Relaxed surfaces of Ge3Ni2Zn (R-3m)

Miller indices refer to the conventional cell with roughly a = 4.0 Å, c = 39.1 Å. A slab's termination, or an adsorbate's site, needn't be the most stable one. Unless it was free, the lattice is the bulk crystal's, which may come from another functional.

A (0001) slab (6 Ge, 4 Ni and 2 Zn atoms), relaxed in r2SCAN:
12
Lattice="3.9666 0 0 -1.9833 3.4352 0 0 0 25.3179" pbc="T T F"
Ge 0 0 7.057
Ni 0 2.29 7.79
Ge 1.983 1.145 8.681
Zn 0 2.29 10.232
Ni 1.983 1.145 11.137
Ge 0 0 11.779
Ge 1.983 1.145 13.539
Ni 0 0 14.181
Zn 0 2.29 15.086
Ge 0 0 16.637
Ni 0 2.29 17.528
Ge 1.983 1.145 18.261

A (10-14) slab (24 Ge, 16 Ni and 8 Zn atoms), relaxed in r2SCAN:
48
Lattice="3.9666 0 0 0 13.8166 0 0 0 25.3631" pbc="T T F"
Ge 0 -0.001 7.017
Ge 0 6.891 7.033
Zn 1.983 3.439 7.205
Ge 1.983 10.312 7.181
Ni 0 4.662 7.842
Ni 1.983 7.993 7.813
Ni 1.983 1.067 7.914
Ni 0 11.527 7.868
Ge 0 2.325 8.509
Ge 1.983 5.735 8.606
Zn 0 9.18 8.591
Ge 1.983 12.618 8.625
Zn 0 4.573 10.249
Ge 1.983 8.111 10.191
Ge 1.983 1.178 10.277
Ge 0 11.378 10.292
Ni 1.983 5.83 11.015
Ni 1.983 12.681 11.043
Ni 0 2.251 11.084
Ni 0 9.082 11.119
Ge 1.983 3.548 11.848
Ge 0 6.819 11.865
Zn 1.983 10.345 11.878
Ge 0 13.76 11.875
Ge 0 2.334 13.488
Zn 1.983 5.75 13.485
Ge 0 9.275 13.498
Ge 1.983 12.546 13.515
Ni 0 7.012 14.244
Ni 0 0.026 14.279
Ni 1.983 3.413 14.32
Ni 1.983 10.265 14.348
Ge 1.983 1.099 15.086
Ge 0 4.716 15.071
Zn 0 11.521 15.114
Ge 1.983 7.983 15.172
Ge 1.983 3.476 16.738
Zn 0 6.914 16.772
Ge 1.983 10.359 16.757
Ge 0 13.77 16.854
Ni 1.983 1.211 17.449
Ni 0 4.567 17.495
Ni 1.983 8.101 17.55
Ni 0 11.432 17.521
Ge 1.983 5.782 18.183
Zn 1.983 12.655 18.158
Ge 0 2.278 18.346
Ge 0 9.203 18.33
